Relaxed structures: Fm-3m ZrN(100) on Pm-3n Nb3Au(100)

5 cells of ZrN(100) on 2 of Nb3Au(100), with [031] along [011]; the film is strained by +1.6% and +1.6% in the plane and −0.3% along its normal. The learned potential PET-MAD placed the film on the substrate, for up to three pairs of terminations. DFT then relaxed up to 6 Å on each side of the interface, with the rest of the substrate held and the rest of the film rigid, and the same atoms of each slab alone.

The interface (10 Au, 30 N, 30 Nb and 30 Zr atoms), relaxed in r2SCAN+rVV10:
100
Lattice="5.2034 5.2034 0 -5.2034 5.2034 0 0 0 38.4" pbc="T T F"
Au -2.601 7.787 6.776
Au 2.603 7.787 6.776
Nb -3.965 5.186 6.893
Nb -1.243 5.188 6.899
Nb 1.238 5.186 6.893
Nb 3.96 5.188 6.899
Nb 0.001 2.594 7.915
Nb 0.001 7.797 7.915
Nb -2.605 3.907 9.322
Nb 2.598 3.907 9.322
Nb -2.602 6.502 9.329
Nb 2.601 6.502 9.329
Au 0.001 5.194 9.397
Au 0.001 10.397 9.397
Nb -0.002 2.594 10.578
Nb -0.002 7.797 10.578
Au -2.602 2.602 11.929
Au 2.602 2.602 11.929
Nb -3.902 5.203 11.929
Nb -1.301 5.203 11.929
Nb 1.301 5.203 11.929
Nb 3.902 5.203 11.929
Nb 0 2.621 13.204
Nb -0.002 7.782 13.204
Au -0.002 10.403 14.423
Nb 2.568 3.889 14.479
Nb -2.571 6.508 14.472
Nb 2.589 6.535 14.544
Nb -2.594 3.864 14.567
Au -0.002 5.201 14.658
Nb -0.05 2.644 15.759
Nb 0.034 7.758 15.762
Nb -3.734 5.115 16.822
Nb 3.714 5.294 16.812
Au 2.591 2.596 17.009
Au 2.585 7.799 17.425
Nb 1.221 4.966 17.85
Nb -1.239 5.417 17.827
Nb 0.283 1.738 18.217
Nb -0.321 8.677 18.216
Zr 2.585 2.6 20.078
Zr -3.556 4.644 20.113
N 1.53 4.704 20.146
N -1.563 5.704 20.144
Zr 3.525 5.765 20.116
Zr -0.576 3.627 20.19
Zr 0.541 6.782 20.186
N 0.495 1.536 20.295
N -0.528 8.872 20.295
N 2.584 7.806 20.406
N 2.585 2.602 22.418
N -3.653 4.687 22.434
Zr 1.548 4.685 22.437
Zr -1.582 5.723 22.439
N 3.618 5.721 22.435
Zr 0.51 1.546 22.457
N -0.531 3.652 22.462
N 0.497 6.757 22.46
Zr 2.584 7.806 22.522
Zr -0.544 8.861 22.456
N 0.503 1.562 24.758
Zr 2.584 2.602 24.758
Zr -0.538 3.643 24.758
Zr -3.66 4.684 24.758
N 1.544 4.684 24.758
N -1.578 5.724 24.758
Zr 3.625 5.724 24.758
Zr 0.503 6.765 24.758
N 2.584 7.806 24.758
N -0.538 8.846 24.758
Zr 0.503 1.562 27.041
N 2.584 2.602 27.041
N -0.538 3.643 27.041
N -3.66 4.684 27.041
Zr 1.544 4.684 27.041
Zr -1.578 5.724 27.041
N 3.625 5.724 27.041
N 0.503 6.765 27.041
Zr 2.584 7.806 27.041
Zr -0.538 8.846 27.041
N 0.505 1.56 29.341
Zr 2.584 2.602 29.306
Zr -0.538 3.643 29.306
Zr -3.66 4.684 29.306
N 1.545 4.682 29.341
N -1.577 5.723 29.341
Zr 3.625 5.724 29.306
Zr 0.503 6.765 29.306
N 2.586 7.805 29.341
N -0.536 8.845 29.341
Zr 0.504 1.562 31.48
Zr 1.545 4.684 31.48
Zr -1.578 5.724 31.48
Zr 2.585 7.806 31.48
Zr -0.537 8.847 31.48
N 2.588 2.602 31.665
N -0.534 3.643 31.665
N -3.656 4.684 31.665
N 3.628 5.724 31.665
N 0.506 6.765 31.665

The strained slab of Fm-3m ZrN(100) alone (30 N and 30 Zr atoms), relaxed in r2SCAN+rVV10:
60
Lattice="5.2034 5.2034 0 -5.2034 5.2034 0 0 0 25.6" pbc="T T F"
N 0.495 1.564 7.079
N 1.535 4.686 7.079
N -1.587 5.727 7.079
N 2.576 7.808 7.079
N -0.546 8.849 7.079
Zr 2.576 2.604 7.217
Zr -0.546 3.645 7.217
Zr -3.668 4.686 7.217
Zr 3.616 5.727 7.217
Zr 0.494 6.767 7.217
N 2.575 2.605 9.344
N -0.547 3.645 9.344
N -3.668 4.686 9.344
N 3.616 5.727 9.344
N 0.494 6.767 9.344
Zr 0.494 1.564 9.418
Zr 1.535 4.686 9.418
Zr -1.587 5.727 9.418
Zr 2.575 7.808 9.418
Zr -0.547 8.849 9.418
N 0.494 1.564 11.658
Zr 2.575 2.605 11.658
Zr -0.547 3.645 11.658
Zr -3.669 4.686 11.658
N 1.535 4.686 11.658
N -1.587 5.727 11.658
Zr 3.616 5.727 11.658
Zr 0.494 6.768 11.658
N 2.575 7.808 11.658
N -0.547 8.849 11.658
Zr 0.494 1.564 13.941
N 2.575 2.605 13.941
N -0.547 3.645 13.941
N -3.669 4.686 13.941
Zr 1.535 4.686 13.941
Zr -1.587 5.727 13.941
N 3.616 5.727 13.941
N 0.494 6.768 13.941
Zr 2.575 7.808 13.941
Zr -0.547 8.849 13.941
N 0.496 1.563 16.242
Zr 2.575 2.605 16.207
Zr -0.547 3.645 16.207
Zr -3.669 4.686 16.207
N 1.536 4.685 16.242
N -1.586 5.726 16.242
Zr 3.616 5.727 16.207
Zr 0.494 6.767 16.207
N 2.577 7.807 16.242
N -0.545 8.848 16.242
Zr 0.495 1.564 18.381
Zr 1.535 4.686 18.381
Zr -1.587 5.727 18.381
Zr 2.576 7.808 18.381
Zr -0.546 8.849 18.381
N 2.579 2.604 18.566
N -0.543 3.645 18.566
N -3.665 4.686 18.566
N 3.619 5.726 18.566
N 0.498 6.767 18.566

The interface (10 Au, 30 N, 30 Nb and 30 Zr atoms), relaxed in r2SCAN+rVV10:
100
Lattice="5.2034 5.2034 0 -5.2034 5.2034 0 0 0 40.32" pbc="T T F"
Nb -0.01 2.581 7.46
Nb -0.01 7.784 7.46
Au 0.007 5.185 8.496
Au 0.007 10.388 8.496
Nb -2.597 3.86 8.674
Nb 2.607 3.86 8.674
Nb -2.601 6.529 8.68
Nb 2.603 6.529 8.68
Nb 0.004 2.588 9.883
Nb 0.004 7.791 9.883
Nb -3.901 5.195 11.165
Nb -1.299 5.197 11.162
Nb 1.302 5.195 11.165
Nb 3.904 5.197 11.162
Au -2.599 7.797 11.227
Au 2.605 7.797 11.227
Nb 0 2.602 12.498
Nb 0 7.805 12.498
Au 0 0 13.798
Nb -2.602 3.902 13.798
Nb 2.602 3.902 13.798
Au 0 5.203 13.798
Nb -2.602 6.504 13.798
Nb 2.602 6.504 13.798
Nb 0.034 2.63 15.106
Nb -0.02 7.811 15.161
Nb -3.892 5.271 16.228
Nb 3.868 5.182 16.27
Au 2.584 7.697 16.317
Nb -1.249 5.254 16.408
Au -2.572 7.798 16.489
Nb 1.313 5.188 16.555
Nb 0.066 2.65 17.759
Nb -0.07 7.715 17.847
Nb -2.522 4.024 18.465
Au -0.012 10.265 18.68
Au -0.007 5.316 19.097
Nb 2.618 3.929 19.157
Nb -2.942 6.48 19.161
Nb 3.158 6.874 19.229
Zr 0.557 2.981 21.277
N -1.509 1.908 21.378
Zr -2.541 4.037 21.369
N 2.685 4.019 21.403
Zr 4.784 5.017 21.381
Zr 1.601 6.097 21.431
N -3.504 6.154 21.368
Zr -1.354 7.167 21.41
N -0.426 5.043 21.55
N 0.607 8.195 21.549
Zr -1.476 1.947 23.648
N 0.61 2.967 23.611
N -2.513 4.026 23.641
Zr 2.679 4.015 23.628
N 4.774 5.076 23.647
Zr -3.547 6.115 23.636
Zr -0.435 5.047 23.721
N 1.652 6.099 23.675
N -1.483 7.149 23.665
Zr 0.615 8.191 23.725
N -1.476 1.94 25.965
Zr 0.606 2.981 25.965
Zr -2.517 4.022 25.965
N 2.687 4.022 25.965
N -0.435 5.062 25.965
Zr 4.768 5.062 25.965
N -3.557 6.103 25.965
Zr 1.646 6.103 25.965
Zr -1.476 7.144 25.965
N 0.605 8.184 25.965
Zr -1.476 1.94 28.248
N 0.606 2.981 28.248
N -2.517 4.022 28.248
Zr 2.687 4.022 28.248
Zr -0.435 5.062 28.248
N 4.768 5.062 28.248
Zr -3.557 6.103 28.248
N 1.646 6.103 28.248
N -1.476 7.144 28.248
Zr 0.605 8.184 28.248
N -1.474 1.939 30.548
Zr 0.605 2.981 30.514
Zr -2.517 4.022 30.514
N 2.689 4.021 30.548
N -0.433 5.061 30.548
Zr 4.768 5.062 30.514
N -3.555 6.102 30.548
Zr 1.646 6.103 30.514
Zr -1.476 7.144 30.514
N 0.607 8.183 30.548
Zr -1.475 1.941 32.687
Zr 2.688 4.022 32.687
Zr -0.434 5.063 32.687
Zr -3.556 6.103 32.687
Zr 0.606 8.185 32.687
N 0.609 2.981 32.873
N -2.513 4.021 32.873
N 4.772 5.062 32.873
N 1.65 6.103 32.873
N -1.472 7.144 32.873
